Relaxed crystal structures

La2Y2O (P4/mmm), relaxed in r2SCAN:
{"group": "P4/mmm", "cell": {"a": 4.785, "c": 5.731}, "sites": [["Y", "2e", 0, 0.5, 0.5], ["La", "1a", 0, 0, 0], ["La", "1c", 0.5, 0.5, 0], ["O", "1b", 0, 0, 0.5]]}

Li2Pd2H (P4/mmm), relaxed in PBEsol:
{"group": "P4/mmm", "cell": {"a": 3.882, "c": 3.754}, "sites": [["Li", "1a", 0, 0, 0], ["Li", "1c", 0.5, 0.5, 0], ["Pd", "2e", 0, 0.5, 0.5], ["H", "1b", 0, 0, 0.5]]}

Cs2K2Au (P4/mmm), relaxed in r2SCAN:
{"group": "P4/mmm", "cell": {"a": 7.22, "c": 6.803}, "sites": [["Cs", "2e", 0, 0.5, 0.5], ["K", "1a", 0, 0, 0], ["K", "1c", 0.5, 0.5, 0], ["Au", "1b", 0, 0, 0.5]]}

Pd4H (Pm-3m), relaxed in r2SCAN:
{"group": "Pm-3m", "cell": {"a": 3.968}, "sites": [["Pd", "1a", 0, 0, 0], ["Pd", "3c", 0, 0.5, 0.5], ["H", "1b", 0.5, 0.5, 0.5]]}
